Relaxed structures from a DFT study of these cases:
- a single Mo adatom on Al(111)
- a 2-atom Mo cluster on Al(111)
- a 3-atom Mo cluster on Al(111)
- a 4-atom Mo cluster on Al(111)
- a 5-atom Mo cluster on Al(111)
- a 6-atom Mo cluster on Al(111)

They can include metastable forms and reference structures, such as a clean host or a free molecule. Learned potentials proposed many of the starting structures, and made any amorphous part.

A slab (Al64Mo4, net moment 1.5 μB), relaxed in r2SCAN+rVV10 with the first 32 atoms held:
68
Lattice="11.284 0 0 5.642 9.7722 0 0 0 25.4" pbc="T T F"
Al 1.41 0.814 2
Al 4.232 0.814 2
Al 7.052 0.814 2
Al 9.874 0.814 2
Al 2.821 3.257 2
Al 5.642 3.257 2
Al 8.463 3.257 2
Al 11.284 3.257 2
Al 4.232 5.7 2
Al 7.052 5.7 2
Al 9.874 5.7 2
Al 12.694 5.7 2
Al 5.642 8.143 2
Al 8.463 8.143 2
Al 11.284 8.143 2
Al 14.105 8.143 2
Al 2.821 1.629 4.303
Al 5.642 1.629 4.303
Al 8.463 1.629 4.303
Al 11.284 1.629 4.303
Al 4.232 4.072 4.303
Al 7.052 4.072 4.303
Al 9.874 4.072 4.303
Al 12.694 4.072 4.303
Al 5.642 6.515 4.303
Al 8.463 6.515 4.303
Al 11.284 6.515 4.303
Al 14.105 6.515 4.303
Al 7.052 8.958 4.303
Al 9.874 8.958 4.303
Al 12.694 8.958 4.303
Al 15.516 8.958 4.303
Al 8.515 9.752 6.504
Al 16.881 9.76 6.497
Al 8.452 0.002 6.604
Al 1.439 2.489 6.587
Al 4.218 2.487 6.635
Al 7.045 2.47 6.597
Al 9.866 2.469 6.593
Al 8.457 4.913 6.636
Al 11.283 4.886 6.61
Al 14.091 4.864 6.621
Al 7.083 7.324 6.591
Al 9.896 7.327 6.609
Al 12.69 7.317 6.61
Al 15.455 7.287 6.552
Al 11.319 9.771 6.583
Al 5.649 4.915 6.655
Al 1.38 0.724 8.579
Al 5.483 8.097 8.675
Al 4.35 0.844 8.827
Al 7.093 0.833 8.927
Al 9.843 0.908 8.88
Al 8.42 3.338 8.934
Al 9.871 5.723 8.943
Al 12.695 5.663 8.94
Al 11.325 8.135 8.927
Al 5.63 3.312 8.965
Al 11.245 3.298 8.956
Al 4.15 5.607 8.98
Al 14.079 8.133 9.012
Al 8.577 8.211 8.958
Al 7.036 5.843 9.156
Al 2.71 3.039 9.51
Mo 2.629 0.495 10.783
Mo 11.679 1.357 10.832
Mo 6.728 8.306 10.878
Mo 15.874 9.147 10.948

A slab (Al64Mo4), relaxed in r2SCAN+rVV10 with the first 32 atoms held:
68
Lattice="11.284 0 0 5.642 9.7722 0 0 0 25.4" pbc="T T F"
Al 1.41 0.814 2
Al 4.232 0.814 2
Al 7.052 0.814 2
Al 9.874 0.814 2
Al 2.821 3.257 2
Al 5.642 3.257 2
Al 8.463 3.257 2
Al 11.284 3.257 2
Al 4.232 5.7 2
Al 7.052 5.7 2
Al 9.874 5.7 2
Al 12.694 5.7 2
Al 5.642 8.143 2
Al 8.463 8.143 2
Al 11.284 8.143 2
Al 14.105 8.143 2
Al 2.821 1.629 4.303
Al 5.642 1.629 4.303
Al 8.463 1.629 4.303
Al 11.284 1.629 4.303
Al 4.232 4.072 4.303
Al 7.052 4.072 4.303
Al 9.874 4.072 4.303
Al 12.694 4.072 4.303
Al 5.642 6.515 4.303
Al 8.463 6.515 4.303
Al 11.284 6.515 4.303
Al 14.105 6.515 4.303
Al 7.052 8.958 4.303
Al 9.874 8.958 4.303
Al 12.694 8.958 4.303
Al 15.516 8.958 4.303
Al 1.492 2.38 6.53
Al 8.397 4.917 6.544
Al 8.48 0.015 6.646
Al 4.259 2.419 6.579
Al 7.037 2.409 6.602
Al 9.805 2.447 6.556
Al 2.844 4.911 6.61
Al 5.634 4.874 6.6
Al 11.335 4.886 6.562
Al 9.851 7.339 6.578
Al 15.492 7.322 6.637
Al 7.022 7.357 6.631
Al 12.686 7.36 6.595
Al 8.453 9.755 6.619
Al 11.279 9.771 6.576
Al 16.917 9.766 6.609
Al 11.338 1.705 8.694
Mo 9.82 4.183 8.666
Mo 12.812 3.931 8.785
Al 11.2 6.529 8.832
Al 5.753 1.623 8.941
Al 4.271 4.032 8.91
Al 7.116 4.07 8.946
Al 5.595 6.457 8.941
Al 9.853 8.94 8.912
Al 12.669 8.912 8.936
Al 3.004 1.58 8.977
Al 8.396 6.517 8.968
Al 15.4 8.8 9.009
Al 8.553 1.669 9.068
Al 14 6.374 9.091
Al 6.988 8.937 9.083
Mo 10.418 3.058 10.748
Mo 11.888 4.9 10.747
Al 10.916 0.419 10.962
Al 1.625 2.385 11.064

A slab (Al64Mo4), relaxed in RPBE with the first 32 atoms held:
68
Lattice="11.4993 0 0 5.7497 9.9587 0 0 0 25.8846" pbc="T T F"
Al 1.437 0.83 2.038
Al 4.313 0.83 2.038
Al 7.187 0.83 2.038
Al 10.062 0.83 2.038
Al 2.875 3.319 2.038
Al 5.75 3.319 2.038
Al 8.624 3.319 2.038
Al 11.499 3.319 2.038
Al 4.313 5.809 2.038
Al 7.187 5.809 2.038
Al 10.062 5.809 2.038
Al 12.936 5.809 2.038
Al 5.75 8.298 2.038
Al 8.625 8.298 2.038
Al 11.499 8.298 2.038
Al 14.374 8.298 2.038
Al 2.875 1.66 4.385
Al 5.75 1.66 4.385
Al 8.625 1.66 4.385
Al 11.499 1.66 4.385
Al 4.313 4.15 4.385
Al 7.187 4.15 4.385
Al 10.062 4.15 4.385
Al 12.936 4.15 4.385
Al 5.75 6.639 4.385
Al 8.625 6.639 4.385
Al 11.499 6.639 4.385
Al 14.374 6.639 4.385
Al 7.187 9.129 4.385
Al 10.062 9.129 4.385
Al 12.936 9.129 4.385
Al 15.812 9.129 4.385
Al 8.678 9.936 6.617
Al 17.19 9.94 6.609
Al 5.786 0.001 6.694
Al 8.611 0.003 6.717
Al 4.292 2.54 6.75
Al 7.181 2.523 6.702
Al 10.058 2.518 6.706
Al 12.967 2.545 6.701
Al 2.86 4.955 6.733
Al 8.617 5.008 6.743
Al 11.497 4.979 6.721
Al 15.741 7.426 6.667
Al 7.217 7.459 6.709
Al 10.084 7.465 6.715
Al 12.933 7.457 6.721
Al 5.755 5.012 6.765
Al 1.389 0.745 8.699
Al 5.58 8.247 8.819
Al 4.437 0.87 8.985
Al 10.021 0.942 9.036
Al 7.228 0.862 9.065
Al 5.731 3.386 9.116
Al 8.567 3.416 9.076
Al 11.45 3.37 9.127
Al 4.22 5.705 9.125
Al 10.053 5.834 9.085
Al 12.942 5.764 9.09
Al 11.545 8.289 9.072
Al 8.75 8.378 9.117
Al 14.346 8.293 9.188
Al 7.167 5.97 9.349
Al 2.75 3.092 9.711
Mo 2.636 0.508 10.921
Mo 11.89 1.381 10.987
Mo 6.861 8.477 11.038
Mo 16.201 9.334 11.11

A slab (Al64Mo4), relaxed in PBEsol with the first 32 atoms held:
68
Lattice="11.3542 0 0 5.6771 9.833 0 0 0 25.558" pbc="T T F"
Al 1.419 0.819 2.012
Al 4.258 0.819 2.012
Al 7.096 0.819 2.012
Al 9.935 0.819 2.012
Al 2.838 3.277 2.012
Al 5.677 3.277 2.012
Al 8.516 3.277 2.012
Al 11.354 3.277 2.012
Al 4.258 5.735 2.012
Al 7.096 5.735 2.012
Al 9.935 5.735 2.012
Al 12.773 5.735 2.012
Al 5.677 8.194 2.012
Al 8.516 8.194 2.012
Al 11.354 8.194 2.012
Al 14.193 8.194 2.012
Al 2.838 1.639 4.33
Al 5.677 1.639 4.33
Al 8.516 1.639 4.33
Al 11.354 1.639 4.33
Al 4.258 4.097 4.33
Al 7.096 4.097 4.33
Al 9.935 4.097 4.33
Al 12.773 4.097 4.33
Al 5.677 6.556 4.33
Al 8.516 6.556 4.33
Al 11.354 6.556 4.33
Al 14.193 6.556 4.33
Al 7.096 9.014 4.33
Al 9.935 9.014 4.33
Al 12.773 9.014 4.33
Al 15.613 9.014 4.33
Al 8.571 9.811 6.535
Al 16.973 9.817 6.522
Al 5.714 0.001 6.618
Al 8.501 0.003 6.638
Al 7.09 2.49 6.63
Al 9.93 2.489 6.627
Al 12.802 2.514 6.619
Al 11.351 4.917 6.647
Al 15.541 7.331 6.584
Al 7.129 7.364 6.626
Al 9.958 7.372 6.639
Al 12.769 7.363 6.646
Al 4.239 2.508 6.671
Al 2.825 4.893 6.662
Al 5.683 4.949 6.693
Al 8.507 4.944 6.671
Al 1.372 0.734 8.588
Al 5.515 8.143 8.701
Al 4.378 0.857 8.876
Al 9.897 0.931 8.92
Al 7.138 0.849 8.973
Al 5.655 3.341 9.018
Al 11.306 3.327 9.021
Al 8.46 3.372 8.982
Al 4.171 5.642 9.036
Al 12.779 5.693 8.992
Al 9.926 5.762 8.989
Al 11.399 8.188 8.977
Al 8.638 8.271 9.004
Al 14.169 8.19 9.075
Al 7.075 5.897 9.254
Al 2.712 3.049 9.601
Mo 2.603 0.497 10.784
Mo 11.743 1.36 10.851
Mo 6.776 8.37 10.893
Mo 15.997 9.212 10.956

A slab (Al64Mo5, net moment 0.3 μB), relaxed in r2SCAN+rVV10 with the first 32 atoms held:
69
Lattice="11.284 0 0 5.642 9.7722 0 0 0 25.4" pbc="T T F"
Al 1.41 0.814 2
Al 4.232 0.814 2
Al 7.052 0.814 2
Al 9.874 0.814 2
Al 2.821 3.257 2
Al 5.642 3.257 2
Al 8.463 3.257 2
Al 11.284 3.257 2
Al 4.232 5.7 2
Al 7.052 5.7 2
Al 9.874 5.7 2
Al 12.694 5.7 2
Al 5.642 8.143 2
Al 8.463 8.143 2
Al 11.284 8.143 2
Al 14.105 8.143 2
Al 2.821 1.629 4.303
Al 5.642 1.629 4.303
Al 8.463 1.629 4.303
Al 11.284 1.629 4.303
Al 4.232 4.072 4.303
Al 7.052 4.072 4.303
Al 9.874 4.072 4.303
Al 12.694 4.072 4.303
Al 5.642 6.515 4.303
Al 8.463 6.515 4.303
Al 11.284 6.515 4.303
Al 14.105 6.515 4.303
Al 7.052 8.958 4.303
Al 9.874 8.958 4.303
Al 12.694 8.958 4.303
Al 15.516 8.958 4.303
Al 2.878 4.859 6.52
Al 9.829 7.301 6.526
Al 12.743 7.336 6.508
Al 5.625 0.022 6.592
Al 8.473 0.027 6.591
Al 11.277 0.015 6.609
Al 2.843 0.059 6.618
Al 4.295 2.421 6.584
Al 7.058 2.458 6.602
Al 9.871 2.475 6.616
Al 12.637 2.458 6.612
Al 5.636 4.884 6.644
Al 8.444 4.887 6.625
Al 11.247 4.854 6.611
Al 4.237 7.307 6.638
Al 7.013 7.33 6.566
Al 2.897 3.077 8.744
Al 12.849 5.692 8.669
Al 11.318 7.968 8.655
Al 8.359 8.194 8.776
Al 7.078 0.901 8.905
Al 8.493 3.285 8.931
Al 7.015 5.726 8.92
Al 5.586 8.178 8.945
Al 14.101 8.298 8.892
Al 1.379 0.856 8.963
Al 9.926 0.944 8.964
Al 5.655 3.246 8.972
Al 9.712 5.744 9.057
Al 4.311 5.667 9.179
Al 4.348 0.679 9.396
Al 11.421 3.535 9.765
Mo 13.787 4.492 10.814
Mo 11.568 6.139 10.844
Mo 9.961 8.104 10.845
Mo 12.053 8.988 10.876
Mo 13.871 6.77 10.988

A slab (Al64Mo5), relaxed in r2SCAN+rVV10 with the first 32 atoms held:
69
Lattice="11.284 0 0 5.642 9.7722 0 0 0 25.4" pbc="T T F"
Al 1.41 0.814 2
Al 4.232 0.814 2
Al 7.052 0.814 2
Al 9.874 0.814 2
Al 2.821 3.257 2
Al 5.642 3.257 2
Al 8.463 3.257 2
Al 11.284 3.257 2
Al 4.232 5.7 2
Al 7.052 5.7 2
Al 9.874 5.7 2
Al 12.694 5.7 2
Al 5.642 8.143 2
Al 8.463 8.143 2
Al 11.284 8.143 2
Al 14.105 8.143 2
Al 2.821 1.629 4.303
Al 5.642 1.629 4.303
Al 8.463 1.629 4.303
Al 11.284 1.629 4.303
Al 4.232 4.072 4.303
Al 7.052 4.072 4.303
Al 9.874 4.072 4.303
Al 12.694 4.072 4.303
Al 5.642 6.515 4.303
Al 8.463 6.515 4.303
Al 11.284 6.515 4.303
Al 14.105 6.515 4.303
Al 7.052 8.958 4.303
Al 9.874 8.958 4.303
Al 12.694 8.958 4.303
Al 15.516 8.958 4.303
Al 9.964 7.274 6.536
Al 8.498 9.741 6.532
Al 14.051 9.769 6.549
Al 5.634 0.009 6.611
Al 1.388 2.406 6.646
Al 4.23 2.478 6.565
Al 7.049 2.471 6.573
Al 9.896 2.479 6.609
Al 11.327 4.842 6.595
Al 5.647 4.908 6.638
Al 14.1 4.912 6.579
Al 7.009 7.314 6.59
Al 12.676 7.342 6.61
Al 15.474 7.321 6.601
Al 16.905 9.756 6.559
Al 8.466 4.907 6.653
Al 9.71 0.847 8.742
Al 8.671 7.79 8.682
Al 2.852 3.373 8.819
Al 1.608 0.379 8.863
Al 6.998 0.859 8.909
Al 4.305 1.031 8.884
Al 8.448 3.25 8.935
Al 5.668 3.349 8.931
Al 4.185 5.742 8.931
Al 12.684 5.706 8.924
Al 5.344 8.197 8.921
Al 13.96 8.178 8.932
Al 10.033 5.407 8.968
Al 7.017 5.702 9.13
Al 11.263 8.166 9.139
Al 11.496 2.847 9.463
Mo 7.118 7.996 10.699
Mo 9.21 9.256 10.746
Mo 11.231 0.439 10.82
Mo 2.401 1.756 10.879
Mo 1.601 0.157 12.397

A slab (Al64Mo5, net moment 0.1 μB), relaxed in r2SCAN+rVV10 with the first 32 atoms held:
69
Lattice="11.284 0 0 5.642 9.7722 0 0 0 25.4" pbc="T T F"
Al 1.41 0.814 2
Al 4.232 0.814 2
Al 7.052 0.814 2
Al 9.874 0.814 2
Al 2.821 3.257 2
Al 5.642 3.257 2
Al 8.463 3.257 2
Al 11.284 3.257 2
Al 4.232 5.7 2
Al 7.052 5.7 2
Al 9.874 5.7 2
Al 12.694 5.7 2
Al 5.642 8.143 2
Al 8.463 8.143 2
Al 11.284 8.143 2
Al 14.105 8.143 2
Al 2.821 1.629 4.303
Al 5.642 1.629 4.303
Al 8.463 1.629 4.303
Al 11.284 1.629 4.303
Al 4.232 4.072 4.303
Al 7.052 4.072 4.303
Al 9.874 4.072 4.303
Al 12.694 4.072 4.303
Al 5.642 6.515 4.303
Al 8.463 6.515 4.303
Al 11.284 6.515 4.303
Al 14.105 6.515 4.303
Al 7.052 8.958 4.303
Al 9.874 8.958 4.303
Al 12.694 8.958 4.303
Al 15.516 8.958 4.303
Al 7.1 2.373 6.52
Al 9.968 2.429 6.538
Al 5.618 4.886 6.473
Al 8.511 4.873 6.525
Al 0.008 0.004 6.645
Al 2.82 0.023 6.623
Al 5.623 0.012 6.614
Al 1.423 2.461 6.601
Al 4.136 2.457 6.578
Al 11.284 4.881 6.638
Al 14.079 4.859 6.613
Al 12.668 7.297 6.564
Al 7.037 7.378 6.633
Al 15.501 7.364 6.61
Al 14.102 9.764 6.61
Al 9.857 7.313 6.673
Al 5.71 3.208 8.565
Al 8.583 3.143 8.657
Al 7.056 5.594 8.686
Mo 7.056 0.808 8.786
Al 4.064 5.805 8.847
Al 12.648 5.693 8.927
Al 11.284 8.19 8.934
Al 14.042 8.218 8.948
Al 9.906 0.759 8.957
Al 4.314 0.854 8.998
Al 1.504 0.967 8.974
Al 11.371 3.275 8.999
Al 8.447 8.269 8.978
Al 5.665 8.114 9.127
Al 9.805 5.751 9.371
Al 3.208 3.334 9.841
Mo 5.622 4.708 10.657
Mo 8.091 1.792 10.923
Mo 5.85 2.238 10.947
Mo 8.032 4.26 10.864
Al 7.446 6.816 11.034

A slab (Al64Mo5), relaxed in RPBE with the first 32 atoms held:
69
Lattice="11.4993 0 0 5.7497 9.9587 0 0 0 25.8846" pbc="T T F"
Al 1.437 0.83 2.038
Al 4.313 0.83 2.038
Al 7.187 0.83 2.038
Al 10.062 0.83 2.038
Al 2.875 3.319 2.038
Al 5.75 3.319 2.038
Al 8.624 3.319 2.038
Al 11.499 3.319 2.038
Al 4.313 5.809 2.038
Al 7.187 5.809 2.038
Al 10.062 5.809 2.038
Al 12.936 5.809 2.038
Al 5.75 8.298 2.038
Al 8.625 8.298 2.038
Al 11.499 8.298 2.038
Al 14.374 8.298 2.038
Al 2.875 1.66 4.385
Al 5.75 1.66 4.385
Al 8.625 1.66 4.385
Al 11.499 1.66 4.385
Al 4.313 4.15 4.385
Al 7.187 4.15 4.385
Al 10.062 4.15 4.385
Al 12.936 4.15 4.385
Al 5.75 6.639 4.385
Al 8.625 6.639 4.385
Al 11.499 6.639 4.385
Al 14.374 6.639 4.385
Al 7.187 9.129 4.385
Al 10.062 9.129 4.385
Al 12.936 9.129 4.385
Al 15.812 9.129 4.385
Al 2.945 4.947 6.635
Al 10 7.435 6.642
Al 12.994 7.476 6.616
Al 5.726 0.023 6.709
Al 8.633 0.021 6.702
Al 11.488 0.021 6.71
Al 2.9 0.071 6.725
Al 4.379 2.464 6.694
Al 7.195 2.499 6.701
Al 10.062 2.527 6.723
Al 12.877 2.521 6.733
Al 5.744 4.98 6.742
Al 8.604 4.982 6.736
Al 11.453 4.952 6.736
Al 7.139 7.473 6.679
Al 4.313 7.437 6.755
Al 13.118 5.798 8.806
Al 11.52 8.087 8.786
Al 2.98 3.139 8.913
Al 8.492 8.4 8.934
Al 1.386 0.913 9.1
Al 7.226 0.908 9.054
Al 10.118 0.968 9.095
Al 5.792 3.296 9.088
Al 8.666 3.341 9.066
Al 7.122 5.844 9.06
Al 5.668 8.329 9.079
Al 14.36 8.442 9.061
Al 9.818 5.883 9.273
Al 4.409 5.722 9.435
Al 4.47 0.701 9.604
Al 11.579 3.662 9.93
Mo 13.956 4.567 11.013
Mo 11.789 6.293 10.983
Mo 10.152 8.29 11.014
Mo 12.265 9.141 11.015
Mo 14.134 6.85 11.17

A slab (Al64Mo5), relaxed in PBEsol with the first 32 atoms held:
69
Lattice="11.3542 0 0 5.6771 9.833 0 0 0 25.558" pbc="T T F"
Al 1.419 0.819 2.012
Al 4.258 0.819 2.012
Al 7.096 0.819 2.012
Al 9.935 0.819 2.012
Al 2.838 3.277 2.012
Al 5.677 3.277 2.012
Al 8.516 3.277 2.012
Al 11.354 3.277 2.012
Al 4.258 5.735 2.012
Al 7.096 5.735 2.012
Al 9.935 5.735 2.012
Al 12.773 5.735 2.012
Al 5.677 8.194 2.012
Al 8.516 8.194 2.012
Al 11.354 8.194 2.012
Al 14.193 8.194 2.012
Al 2.838 1.639 4.33
Al 5.677 1.639 4.33
Al 8.516 1.639 4.33
Al 11.354 1.639 4.33
Al 4.258 4.097 4.33
Al 7.096 4.097 4.33
Al 9.935 4.097 4.33
Al 12.773 4.097 4.33
Al 5.677 6.556 4.33
Al 8.516 6.556 4.33
Al 11.354 6.556 4.33
Al 14.193 6.556 4.33
Al 7.096 9.014 4.33
Al 9.935 9.014 4.33
Al 12.773 9.014 4.33
Al 15.613 9.014 4.33
Al 2.905 4.882 6.547
Al 12.831 7.383 6.526
Al 5.656 0.027 6.625
Al 8.525 0.029 6.62
Al 11.345 0.016 6.64
Al 4.324 2.434 6.619
Al 7.102 2.472 6.634
Al 11.307 4.888 6.65
Al 9.876 7.344 6.554
Al 7.051 7.376 6.602
Al 2.862 0.067 6.651
Al 9.933 2.494 6.653
Al 12.711 2.483 6.656
Al 5.67 4.914 6.676
Al 8.49 4.917 6.659
Al 4.262 7.346 6.676
Al 12.946 5.731 8.684
Al 11.385 7.999 8.663
Al 2.932 3.084 8.8
Al 8.396 8.271 8.827
Al 14.181 8.358 8.929
Al 1.379 0.876 9.008
Al 7.125 0.906 8.954
Al 9.993 0.956 9.002
Al 5.698 3.258 9.02
Al 8.554 3.306 8.977
Al 7.045 5.765 8.968
Al 5.603 8.224 8.993
Al 9.735 5.799 9.125
Al 4.345 5.681 9.278
Al 4.399 0.679 9.501
Al 11.48 3.588 9.795
Mo 13.824 4.53 10.841
Mo 11.646 6.184 10.852
Mo 10.046 8.148 10.858
Mo 12.136 9.005 10.873
Mo 13.93 6.809 11

A slab (Al64Mo5), relaxed in RPBE with the first 32 atoms held:
69
Lattice="11.4993 0 0 5.7497 9.9587 0 0 0 25.8846" pbc="T T F"
Al 1.437 0.83 2.038
Al 4.313 0.83 2.038
Al 7.187 0.83 2.038
Al 10.062 0.83 2.038
Al 2.875 3.319 2.038
Al 5.75 3.319 2.038
Al 8.624 3.319 2.038
Al 11.499 3.319 2.038
Al 4.313 5.809 2.038
Al 7.187 5.809 2.038
Al 10.062 5.809 2.038
Al 12.936 5.809 2.038
Al 5.75 8.298 2.038
Al 8.625 8.298 2.038
Al 11.499 8.298 2.038
Al 14.374 8.298 2.038
Al 2.875 1.66 4.385
Al 5.75 1.66 4.385
Al 8.625 1.66 4.385
Al 11.499 1.66 4.385
Al 4.313 4.15 4.385
Al 7.187 4.15 4.385
Al 10.062 4.15 4.385
Al 12.936 4.15 4.385
Al 5.75 6.639 4.385
Al 8.625 6.639 4.385
Al 11.499 6.639 4.385
Al 14.374 6.639 4.385
Al 7.187 9.129 4.385
Al 10.062 9.129 4.385
Al 12.936 9.129 4.385
Al 15.812 9.129 4.385
Al 2.922 0.003 6.586
Al 7.185 2.506 6.646
Al 11.549 5.009 6.612
Al 5.784 0.013 6.671
Al 4.316 2.505 6.697
Al 2.882 4.967 6.675
Al 5.747 4.986 6.713
Al 15.793 7.449 6.696
Al 10.058 7.491 6.698
Al 12.946 7.488 6.679
Al 14.385 9.958 6.692
Al 0.011 0.003 6.752
Al 10.1 2.531 6.819
Al 12.916 2.466 6.799
Al 7.227 7.485 6.823
Al 8.663 5.017 6.854
Al 7.177 0.792 8.997
Al 4.459 0.862 9
Al 4.182 5.726 9.025
Al 12.948 5.844 8.963
Al 7.664 9.769 9.001
Al 9.916 0.798 9.115
Al 8.36 3.199 9.073
Al 2.902 3.314 9.093
Al 5.645 3.272 9.08
Al 10.689 4.419 9.095
Al 5.466 8.13 9.075
Al 11.581 8.343 9.078
Al 14.296 8.288 9.073
Al 6.957 5.627 9.204
Al 9.419 6.765 9.343
Al 12.062 2.311 9.871
Mo 7.417 7.776 10.773
Mo 9.566 9.028 10.811
Mo 5.965 9.947 11.008
Mo 2.712 1.318 11.054
Mo 7.675 9.61 12.608

A slab (Al64Mo5), relaxed in PBEsol with the first 32 atoms held:
69
Lattice="11.3542 0 0 5.6771 9.833 0 0 0 25.558" pbc="T T F"
Al 1.419 0.819 2.012
Al 4.258 0.819 2.012
Al 7.096 0.819 2.012
Al 9.935 0.819 2.012
Al 2.838 3.277 2.012
Al 5.677 3.277 2.012
Al 8.516 3.277 2.012
Al 11.354 3.277 2.012
Al 4.258 5.735 2.012
Al 7.096 5.735 2.012
Al 9.935 5.735 2.012
Al 12.773 5.735 2.012
Al 5.677 8.194 2.012
Al 8.516 8.194 2.012
Al 11.354 8.194 2.012
Al 14.193 8.194 2.012
Al 2.838 1.639 4.33
Al 5.677 1.639 4.33
Al 8.516 1.639 4.33
Al 11.354 1.639 4.33
Al 4.258 4.097 4.33
Al 7.096 4.097 4.33
Al 9.935 4.097 4.33
Al 12.773 4.097 4.33
Al 5.677 6.556 4.33
Al 8.516 6.556 4.33
Al 11.354 6.556 4.33
Al 14.193 6.556 4.33
Al 7.096 9.014 4.33
Al 9.935 9.014 4.33
Al 12.773 9.014 4.33
Al 15.613 9.014 4.33
Al 8.463 0.004 6.584
Al 4.251 2.49 6.605
Al 7.091 2.494 6.591
Al 11.406 4.875 6.612
Al 14.189 4.945 6.605
Al 10.038 7.332 6.563
Al 7.056 7.366 6.632
Al 12.758 7.402 6.642
Al 15.567 7.365 6.622
Al 8.567 9.795 6.556
Al 17.008 9.82 6.6
Al 5.665 0.018 6.656
Al 12.749 2.418 6.679
Al 9.963 2.499 6.659
Al 5.683 4.943 6.662
Al 8.521 4.949 6.691
Al 9.743 0.855 8.821
Al 8.764 7.694 8.758
Al 1.671 0.288 8.882
Al 7.028 0.876 8.942
Al 2.846 3.4 8.863
Al 5.338 8.233 8.943
Al 4.333 1.065 8.982
Al 8.458 3.266 8.962
Al 5.68 3.379 8.965
Al 10.145 5.335 9.01
Al 4.191 5.777 8.97
Al 12.77 5.769 8.951
Al 14.029 8.245 8.99
Al 7.017 5.716 9.214
Al 11.328 8.24 9.234
Al 11.581 2.78 9.536
Mo 7.137 8.033 10.704
Mo 11.351 0.373 10.827
Mo 9.245 9.264 10.758
Mo 2.388 1.75 10.873
Mo 1.702 0.13 12.401

A slab (Al64Mo6, net moment 2 μB), relaxed in r2SCAN+rVV10 with the first 32 atoms held:
70
Lattice="11.284 0 0 5.642 9.7722 0 0 0 25.4" pbc="T T F"
Al 1.41 0.814 2
Al 4.232 0.814 2
Al 7.052 0.814 2
Al 9.874 0.814 2
Al 2.821 3.257 2
Al 5.642 3.257 2
Al 8.463 3.257 2
Al 11.284 3.257 2
Al 4.232 5.7 2
Al 7.052 5.7 2
Al 9.874 5.7 2
Al 12.694 5.7 2
Al 5.642 8.143 2
Al 8.463 8.143 2
Al 11.284 8.143 2
Al 14.105 8.143 2
Al 2.821 1.629 4.303
Al 5.642 1.629 4.303
Al 8.463 1.629 4.303
Al 11.284 1.629 4.303
Al 4.232 4.072 4.303
Al 7.052 4.072 4.303
Al 9.874 4.072 4.303
Al 12.694 4.072 4.303
Al 5.642 6.515 4.303
Al 8.463 6.515 4.303
Al 11.284 6.515 4.303
Al 14.105 6.515 4.303
Al 7.052 8.958 4.303
Al 9.874 8.958 4.303
Al 12.694 8.958 4.303
Al 15.516 8.958 4.303
Al 7.063 2.389 6.549
Al 9.925 2.416 6.523
Al 5.591 4.889 6.544
Al 8.469 4.926 6.485
Al 2.832 0.009 6.611
Al 5.656 0.018 6.626
Al 1.427 2.434 6.635
Al 4.203 2.43 6.591
Al 11.307 4.868 6.608
Al 15.486 7.346 6.619
Al 7.047 7.364 6.587
Al 9.886 7.399 6.574
Al 5.658 9.755 6.597
Al 14.066 9.77 6.641
Al 14.062 4.872 6.657
Al 12.679 7.32 6.655
Al 8.547 3.339 8.622
Al 5.662 3.181 8.749
Al 6.963 5.65 8.727
Al 9.822 5.834 8.718
Al 9.912 0.736 8.838
Al 1.468 0.788 8.923
Al 4.098 5.758 8.905
Al 4.285 0.813 8.959
Al 11.331 3.121 8.993
Al 2.868 3.254 9.044
Al 5.633 8.131 8.983
Al 8.462 8.181 9.05
Al 11.306 8.223 8.999
Al 14.037 8.18 9.008
Al 12.553 5.64 9.164
Al 7.177 1.008 9.553
Mo 9.326 2.357 10.838
Mo 7.246 3.838 10.806
Mo 4.759 4.242 10.938
Mo 10.163 4.517 10.898
Mo 8.263 6.138 10.89
Mo 5.729 6.302 11.013

A slab (Al64Mo6), relaxed in r2SCAN+rVV10 with the first 32 atoms held:
70
Lattice="11.284 0 0 5.642 9.7722 0 0 0 25.4" pbc="T T F"
Al 1.41 0.814 2
Al 4.232 0.814 2
Al 7.052 0.814 2
Al 9.874 0.814 2
Al 2.821 3.257 2
Al 5.642 3.257 2
Al 8.463 3.257 2
Al 11.284 3.257 2
Al 4.232 5.7 2
Al 7.052 5.7 2
Al 9.874 5.7 2
Al 12.694 5.7 2
Al 5.642 8.143 2
Al 8.463 8.143 2
Al 11.284 8.143 2
Al 14.105 8.143 2
Al 2.821 1.629 4.303
Al 5.642 1.629 4.303
Al 8.463 1.629 4.303
Al 11.284 1.629 4.303
Al 4.232 4.072 4.303
Al 7.052 4.072 4.303
Al 9.874 4.072 4.303
Al 12.694 4.072 4.303
Al 5.642 6.515 4.303
Al 8.463 6.515 4.303
Al 11.284 6.515 4.303
Al 14.105 6.515 4.303
Al 7.052 8.958 4.303
Al 9.874 8.958 4.303
Al 12.694 8.958 4.303
Al 15.516 8.958 4.303
Al 1.491 2.407 6.527
Al 9.847 2.458 6.53
Al 11.299 4.95 6.498
Al 5.619 0.019 6.604
Al 8.422 0.002 6.575
Al 4.197 2.439 6.567
Al 7.048 2.48 6.594
Al 5.601 4.908 6.596
Al 8.445 4.868 6.615
Al 7.061 7.297 6.639
Al 9.871 7.388 6.597
Al 15.49 7.368 6.626
Al 5.711 9.721 6.555
Al 14.071 4.908 6.653
Al 12.7 7.361 6.691
Al 8.45 9.747 6.658
Al 9.997 0.737 8.649
Al 11.445 3.239 8.554
Al 9.952 5.792 8.745
Al 5.441 3.266 8.8
Al 6.947 0.975 8.903
Al 4.145 5.761 8.935
Al 5.675 8.051 8.947
Al 11.284 8.24 8.947
Al 4.167 0.797 8.952
Al 2.771 3.252 9.035
Al 6.928 5.514 8.997
Al 1.443 0.731 9.106
Al 8.837 3.243 9.145
Al 12.722 5.79 9.111
Al 8.443 8.034 9.089
Al 14.088 8.297 9.184
Mo 10.889 4.442 10.738
Mo 8.659 1.054 10.823
Mo 10.846 1.998 10.786
Mo 7.04 3.066 10.947
Mo 8.598 5.247 10.988
Mo 8.858 3.306 12.332
